Relaxed point defects in RuOsTe4 (P212121)

Each is one defect in a periodic cell, named by the atoms that it adds and removes. Nearby atoms may have rearranged, and its site needn't be the most stable one. Unless it was free, the lattice is the bulk crystal's, which may come from another functional.

Te in place of one Os atom (Os15Ru16Te65, charge +3, atomic moments summing to 0.9 μB), loosely relaxed in r2SCAN+rVV10:
96
Lattice="0 13.0305 0 12.8431 6.5153 0 0 6.5153 -12.8925" pbc="T T T"
Te 8.758 15.077 -12.054
Te 2.371 8.553 -12.046
Te 0.852 11.816 -12.05
Te 7.241 11.811 -12.017
Te 2.372 15.058 -12.04
Te 7.273 18.335 -12.041
Te 8.756 21.565 -12.028
Te 0.905 18.341 -11.822
Os 3.208 10.907 -11.238
Os 9.595 10.9 -11.186
Ru 0 14.167 -11.238
Ru 6.421 14.162 -11.224
Ru 12.833 14.172 -11.246
Os 3.228 17.416 -11.205
Os 9.633 17.422 -11.241
Ru 6.423 20.676 -11.224
Te 5.588 10.082 -10.488
Te 4.034 13.349 -10.499
Te 10.429 13.362 -10.493
Te 5.623 16.601 -10.489
Te 12.019 16.621 -10.494
Te 4.047 19.868 -10.492
Te 10.449 19.862 -10.498
Te 11.993 23.095 -10.469
Te 0.808 6.852 -8.811
Te 2.403 10.096 -8.836
Te 8.807 10.089 -8.794
Te 0.816 13.354 -8.832
Te 7.234 13.351 -8.823
Te 2.407 16.606 -8.804
Te 8.809 16.607 -8.843
Te 7.232 19.862 -8.828
Os 3.207 7.642 -8.11
Ru 0.007 10.906 -8.109
Ru 6.419 10.903 -8.102
Ru 12.841 10.921 -8.103
Os 3.21 14.16 -8.109
Os 9.628 14.169 -8.104
Ru 6.428 17.42 -8.102
Os 9.627 20.676 -8.103
Te 5.557 8.561 -7.297
Te 4.079 11.812 -7.303
Te 10.488 11.819 -7.275
Te 5.562 15.078 -7.294
Te 11.962 15.093 -7.3
Te 4.081 18.325 -7.278
Te 10.475 18.311 -7.317
Te 11.978 21.622 -7.323
Te 0.871 4.497 -5.623
Te 2.372 7.711 -5.617
Te 8.759 7.725 -5.612
Te 0.898 10.961 -5.634
Te 7.289 10.982 -5.625
Te 8.775 14.238 -5.603
Te 2.372 14.261 -5.619
Te 7.277 17.499 -5.616
Ru 3.218 5.377 -4.783
Os 0.004 8.616 -4.812
Os 6.424 8.632 -4.797
Ru 3.231 11.891 -4.82
Ru 9.625 11.895 -4.789
Os 6.425 15.148 -4.793
Os 0.001 15.173 -4.822
Ru 9.618 18.41 -4.807
Te 11.949 19.338 -4.376
Te 5.612 6.188 -4.064
Te 4.048 9.442 -4.076
Te 10.432 9.465 -4.075
Te 5.641 12.7 -4.084
Te 12.012 12.689 -4.077
Te 4.045 15.975 -4.065
Te 10.448 15.959 -4.063
Te 0.924 9.16 -2.475
Te 2.651 12.787 -2.485
Te 0.835 2.951 -2.405
Te 2.42 6.153 -2.381
Te 8.802 6.21 -2.404
Te 7.232 9.456 -2.396
Te 8.803 12.716 -2.398
Te 7.227 15.959 -2.391
Te 0.037 11.882 -1.801
Os 6.422 5.379 -1.655
Ru 9.62 8.658 -1.665
Os 6.423 11.896 -1.655
Os 12.841 11.899 -1.661
Ru 3.234 15.166 -1.655
Ru 3.257 8.616 -1.649
Ru 9.607 15.147 -1.647
Te 10.469 11.015 -0.853
Te 4.087 4.464 -0.83
Te 5.594 7.728 -0.826
Te 11.919 7.937 -0.755
Te 4.092 10.955 -0.82
Te 11.958 14.24 -0.808
Te 5.587 14.256 -0.822
Te 10.284 17.456 -0.758
